Relaxed point defects in BiAlS3 (Ama2)

Each is one defect in a periodic cell, named by the atoms that it adds and removes. Nearby atoms may have rearranged, and its site needn't be the most stable one. Unless it was free, the lattice is the bulk crystal's, which may come from another functional.

One interstitial Mg atom (Al10Bi10MgS30, charge +2), loosely relaxed in r2SCAN+rVV10:
51
Lattice="7.7432 0 -6.2193 3.8716 10.6615 3.1097 3.8716 0 12.4387" pbc="T T T"
Bi 10.638 7.264 -3.086
Al 6.797 2.477 -2.761
S 4.871 1.581 -1.838
S 8.755 1.587 -1.83
S 6.845 4.535 -1.805
S 8.673 8.736 -1.819
Bi 8.703 3.611 -0.053
Bi 4.851 3.519 0.043
Al 8.667 8.328 0.359
S 2.903 2.065 1.255
S 6.806 2.056 1.258
S 4.8 6.3 1.27
S 8.705 6.284 1.344
S 6.744 9.232 1.288
S 10.601 9.238 1.303
Bi 10.557 7.244 3.103
Bi 6.701 7.281 3.133
Al 6.796 2.437 3.441
Al 2.914 2.519 3.419
Al 10.67 2.36 3.501
S 10.647 4.461 4.305
S 8.704 1.508 4.393
S 4.822 1.562 4.362
S 6.771 4.488 4.399
S 2.935 4.563 4.375
S 4.807 8.792 4.412
S 8.677 8.767 4.389
S 12.645 8.767 4.392
Bi 8.739 3.482 6.207
Bi 4.909 3.566 6.151
Al 8.727 8.337 6.554
Al 4.762 8.351 6.576
Al 12.599 8.405 6.593
S 8.696 6.253 7.446
S 2.921 1.941 7.516
S 6.789 2.027 7.473
S 10.695 2.047 7.501
S 4.797 6.264 7.458
S 12.543 6.327 7.497
S 6.755 9.208 7.528
S 10.622 9.258 7.491
S 14.509 9.289 7.537
Bi 6.751 6.906 9.213
Bi 10.688 7.256 9.289
Al 6.807 2.448 9.648
Mg 6.766 10.281 9.858
S 4.893 1.548 10.629
S 6.813 4.514 10.576
S 8.603 8.748 10.604
Bi 4.832 3.544 12.426
Al 8.666 8.367 12.809

One interstitial Mg atom (Al10Bi10MgS30), loosely relaxed in r2SCAN+rVV10:
51
Lattice="7.7432 0 -6.2193 3.8716 10.6615 3.1097 3.8716 0 12.4387" pbc="T T T"
Al 6.862 2.244 -2.663
S 6.798 4.373 -1.906
S 8.723 8.589 -1.884
S 8.867 1.513 -1.742
S 4.984 1.375 -1.579
Bi 4.888 3.483 0.004
Bi 8.847 3.534 0.019
Al 8.679 8.347 0.337
S 4.78 6.324 1.083
S 6.725 9.314 1.123
S 8.604 6.271 1.183
S 2.96 1.992 1.281
S 6.91 2.075 1.305
S 10.617 9.16 1.26
Bi 2.895 7.031 2.926
Bi 6.68 7.241 3.011
Bi 10.541 7.064 3.094
Al 2.962 2.492 3.432
Al 6.754 2.546 3.449
Al 10.64 2.54 3.577
S 2.831 4.594 4.21
S 6.814 4.684 4.216
S 12.432 8.665 4.332
S 4.897 1.617 4.381
S 4.734 8.616 4.365
S 8.632 8.606 4.391
S 8.627 1.619 4.53
S 10.625 4.552 4.537
Bi 12.544 3.442 6.217
Bi 5.025 3.687 6.194
Bi 8.127 3.523 6.538
Al 4.763 8.23 6.536
Al 12.487 8.274 6.503
Al 8.609 8.251 6.567
Mg 8.984 0.286 6.785
S 12.505 6.208 7.402
S 14.391 9.241 7.392
S 4.782 6.198 7.518
S 6.688 9.116 7.517
S 10.565 9.129 7.485
S 10.796 1.696 7.641
S 3.008 2.156 7.634
S 8.628 6.211 7.551
S 6.96 1.27 7.774
Bi 10.558 7.06 9.262
Bi 6.668 7.186 9.394
Al 6.846 1.997 9.852
S 6.768 4.186 10.537
S 8.659 8.714 10.492
S 4.728 1.424 10.72
Al 8.64 8.422 12.682

One interstitial Mg atom (Al10Bi10MgS30, charge -2), loosely relaxed in r2SCAN+rVV10:
51
Lattice="7.7432 0 -6.2193 3.8716 10.6615 3.1097 3.8716 0 12.4387" pbc="T T T"
Al 6.689 2.189 -2.731
S 6.606 4.34 -2.002
S 8.818 8.652 -1.908
S 8.745 1.51 -1.78
S 4.762 1.449 -1.665
Bi 8.674 3.542 -0.046
Bi 4.742 3.445 0.065
Al 8.774 8.408 0.316
S 8.778 6.3 1.142
S 4.923 6.285 1.165
S 6.818 9.284 1.163
S 2.808 1.955 1.264
S 6.808 2.044 1.309
S 10.706 2.327 1.289
S 10.697 9.239 1.252
Bi 3.005 7.082 3.003
Bi 6.825 7.147 3.02
Bi 10.647 7.076 3.128
Al 2.882 2.457 3.416
Al 6.806 2.524 3.486
Al 10.535 2.581 3.489
S 2.608 4.557 4.136
S 8.693 1.414 4.219
S 6.797 4.656 4.196
S 12.619 8.608 4.346
S 4.846 1.659 4.36
S 4.901 8.587 4.389
S 8.761 8.632 4.426
S 10.501 4.585 4.491
Bi 4.978 3.796 6.145
Bi 12.323 3.443 6.255
Al 12.628 8.306 6.529
Mg 8.782 0.432 6.584
Al 4.867 8.314 6.577
Al 8.745 8.294 6.601
Bi 7.689 3.343 7.278
S 12.65 6.235 7.414
S 8.799 6.223 7.474
S 4.876 6.266 7.524
S 6.812 9.141 7.55
S 10.712 9.162 7.519
S 10.744 1.44 7.648
S 6.745 0.865 7.816
Bi 10.691 7.005 9.243
Bi 6.835 7.073 9.382
Al 6.747 2.337 9.637
S 8.77 8.607 10.535
S 4.702 1.577 10.578
S 6.569 4.396 10.872
Al 8.785 8.364 12.725
S 6.815 9.219 13.64

One interstitial Mg atom (Al10Bi10MgS30, charge -1, atomic moments summing to 0.7 μB), loosely relaxed in r2SCAN+rVV10:
51
Lattice="7.7432 0 -6.2193 3.8716 10.6615 3.1097 3.8716 0 12.4387" pbc="T T T"
Al 6.804 2.213 -2.712
S 6.713 4.352 -1.968
S 8.772 8.655 -1.904
S 8.822 1.504 -1.773
S 4.943 1.359 -1.592
Bi 4.798 3.473 -0.001
Bi 8.763 3.553 -0.034
Al 8.721 8.382 0.317
S 4.847 6.291 1.121
S 6.768 9.295 1.139
S 2.911 1.93 1.239
S 8.694 6.287 1.156
S 6.855 2.188 1.349
S 10.644 9.2 1.268
Bi 2.93 7.06 2.935
Bi 6.748 7.159 3.047
Bi 10.58 7.074 3.132
Al 2.942 2.449 3.383
Al 10.581 2.519 3.526
Al 6.837 2.604 3.539
S 2.691 4.557 4.092
S 8.687 1.459 4.304
S 12.509 8.666 4.321
S 4.896 1.683 4.368
S 6.895 4.72 4.354
S 4.808 8.576 4.381
S 8.668 8.643 4.406
S 10.589 4.53 4.501
Bi 12.448 3.425 6.203
Bi 4.942 3.795 6.182
Al 12.549 8.321 6.498
Mg 8.898 0.382 6.622
Al 4.795 8.286 6.563
Al 8.678 8.335 6.586
Bi 7.762 3.446 7.145
S 12.562 6.239 7.36
S 14.476 9.232 7.38
S 8.722 6.281 7.494
S 6.732 9.153 7.547
S 10.648 9.188 7.51
S 10.774 1.582 7.623
S 3.018 2.248 7.551
S 4.824 6.261 7.557
S 6.819 1.035 7.82
Bi 10.629 7.058 9.238
Bi 6.762 7.165 9.378
Al 6.785 1.945 9.851
S 6.677 4.153 10.533
S 8.728 8.67 10.518
S 4.674 1.406 10.702
Al 8.718 8.384 12.707

One interstitial Mg atom (Al10Bi10MgS30, charge +1, atomic moments summing to 0.6 μB), relaxed in r2SCAN+rVV10:
51
Lattice="7.7432 0 -6.2193 3.8716 10.6615 3.1097 3.8716 0 12.4387" pbc="T T T"
Bi 10.615 7.233 -3.104
Al 6.813 2.513 -2.749
S 4.894 1.587 -1.834
S 8.749 1.573 -1.843
S 6.846 4.572 -1.796
S 8.649 8.673 -1.818
Bi 8.726 3.601 -0.015
Bi 4.883 3.497 0.066
Al 8.666 8.301 0.359
S 2.921 2.016 1.25
S 6.835 2.009 1.299
S 4.804 6.306 1.251
S 8.701 6.263 1.346
S 6.744 9.222 1.278
S 10.603 9.218 1.296
Bi 10.57 7.243 3.116
Bi 6.718 7.267 3.129
Al 2.914 2.47 3.413
Al 10.666 2.344 3.52
Al 6.783 2.404 3.474
S 10.66 4.449 4.311
S 2.923 4.54 4.319
S 8.674 8.822 4.332
S 4.805 1.541 4.381
S 8.706 1.512 4.442
S 6.749 4.473 4.405
S 4.792 8.756 4.405
S 12.658 8.765 4.384
Bi 8.738 3.514 6.224
Bi 4.845 3.584 6.171
Al 8.728 8.426 6.503
Al 4.777 8.346 6.576
Al 12.577 8.424 6.587
S 8.691 6.321 7.343
S 10.618 9.313 7.441
S 2.925 1.888 7.546
S 6.77 2.082 7.5
S 10.681 2.066 7.519
S 4.811 6.271 7.489
S 12.522 6.333 7.47
S 6.75 9.262 7.485
S 14.5 9.286 7.528
Bi 6.824 6.921 9.225
Bi 10.623 7.221 9.263
Al 6.814 2.459 9.679
Mg 6.756 10.268 9.836
S 4.896 1.542 10.645
S 6.827 4.503 10.644
S 8.627 8.812 10.601
Bi 4.857 3.542 12.443
Al 8.658 8.376 12.795
